Relaxed structures from a DFT study of the aqueous cleavage of the Si-O bond of Si(OH)-O at a bridgehead of the cage Si(OSiH2O)3SiH (a cluster model of SiO2) by water; 3 further explicit waters

They can include metastable forms and fragments. Learned potentials proposed many of the starting structures.

The reactants' complex (16 H, 11 O and 5 Si atoms, singlet), relaxed in B3LYP-D4 in a continuum of water:
32
pbc="F F F"
O -0.06 0.801 2.054
Si -0.58 -0.167 0.873
O -2.05 -0.787 1.214
Si -3.318 -1.582 0.532
O -2.793 -2.372 -0.812
Si -1.649 -2.453 -1.974
O -1.386 -0.952 -2.565
Si -0.685 0.487 -2.175
O -0.686 0.636 -0.54
O -0.262 -3.004 -1.308
Si 0.742 -2.856 -0.013
O 0.465 -1.406 0.706
O 2.72 0.639 2.375
O -0.002 3.356 1.59
O 2.936 1.003 -0.348
O 1.387 3.226 -0.727
H -0.088 1.804 1.908
H -4.349 -0.602 0.139
H -3.824 -2.574 1.495
H -2.083 -3.346 -3.045
H -1.491 1.576 -2.751
H 0.704 0.487 -2.67
H 0.453 -3.937 0.949
H 2.135 -2.889 -0.491
H 1.738 0.626 2.406
H 2.993 -0.235 2.693
H 2.898 0.808 0.621
H 0.488 3.384 0.725
H 2.005 3.959 -0.869
H 2.562 0.218 -0.777
H -0.877 3.729 1.404
H 1.959 2.422 -0.621

The products' complex (16 H, 11 O and 5 Si atoms, singlet), relaxed in B3LYP-D4 in a continuum of water:
32
pbc="F F F"
O 2.577 -0.846 -1.625
Si 1.054 -0.678 -1.108
O 0.084 -1.348 -2.227
Si -1.405 -1.799 -2.734
O -2.544 -0.853 -2.029
Si -3.007 0.566 -1.375
O -1.824 1.668 -1.587
Si -0.333 2.178 -1.128
O 0.652 0.892 -0.929
O -3.275 0.352 0.217
Si -2.833 -0.494 1.558
O -1.201 -0.506 1.741
O 0.892 -1.417 0.345
O 2.594 -0.104 2.146
O 4.368 0.275 0.035
O 0.318 1.362 2.792
H 3.299 -0.455 -1.059
H -1.459 -1.628 -4.198
H -1.663 -3.194 -2.328
H -4.232 1.043 -2.017
H -0.431 2.89 0.162
H 0.192 3.046 -2.199
H -3.483 0.164 2.709
H -3.247 -1.901 1.394
H 0.07 -1.197 0.858
H 2.058 -0.736 1.614
H 3.873 0.181 0.882
H 2.93 -0.617 2.898
H 0.308 2.188 2.283
H 5.177 -0.247 0.154
H -0.702 0.267 2.15
H 1.195 0.95 2.605

An intermediate (16 H, 11 O and 5 Si atoms, singlet), relaxed in B3LYP-D4 in a continuum of water:
32
pbc="F F F"
O 1.758 -0.323 -1.765
Si 0.862 0.07 -0.411
O 1.082 1.453 0.482
Si 1.386 1.813 2.047
O 0.355 0.987 3.031
Si -0.395 -0.444 3.266
O -1.684 -0.54 2.262
Si -1.979 -0.716 0.648
O -0.556 -0.755 -0.142
O 0.643 -1.658 2.93
Si 1.614 -2.142 1.675
O 1.824 -0.919 0.634
O -1.553 3.138 -0.473
O 0.546 -1.567 -3.949
O -0.078 1.234 -1.624
O -1.591 0.027 -3.419
H 2.476 -0.936 -1.548
H 1.126 3.252 2.236
H 2.773 1.463 2.413
H -0.853 -0.541 4.651
H -2.8 0.434 0.215
H -2.674 -1.996 0.422
H 0.962 -3.308 1.038
H 2.922 -2.519 2.249
H -0.997 3.795 -0.023
H -2.103 2.76 0.232
H 0.454 -2.505 -3.726
H 1.025 -1.169 -3.186
H -0.682 0.791 -2.296
H -0.616 1.945 -1.173
H -2.316 -0.464 -3.002
H -0.93 -0.659 -3.691

A reactant or product on its own (10 H, 8 O and 5 Si atoms, singlet), relaxed in B3LYP-D4 in a continuum of water:
23
pbc="F F F"
O -0.765 -2.328 -0.065
Si -1.414 -1.759 -1.479
O -1.999 -0.242 -1.281
Si -1.811 1.277 -0.72
O -0.471 1.934 -1.379
Si 1.142 1.72 -1.607
O 1.645 0.466 -0.68
Si 1.87 -0.193 0.79
O 3.352 0.264 1.286
O 1.81 -1.816 0.703
O 0.72 0.374 1.792
Si -0.832 0.679 2.207
O -1.655 1.233 0.901
H -1.346 -2.578 0.672
H -2.536 -2.611 -1.915
H -0.283 -1.739 -2.422
H -2.975 2.083 -1.08
H 1.39 1.369 -3.016
H 1.834 2.96 -1.206
H 3.701 -0.07 2.126
H 0.93 -2.184 0.456
H -1.468 -0.568 2.677
H -0.84 1.732 3.238
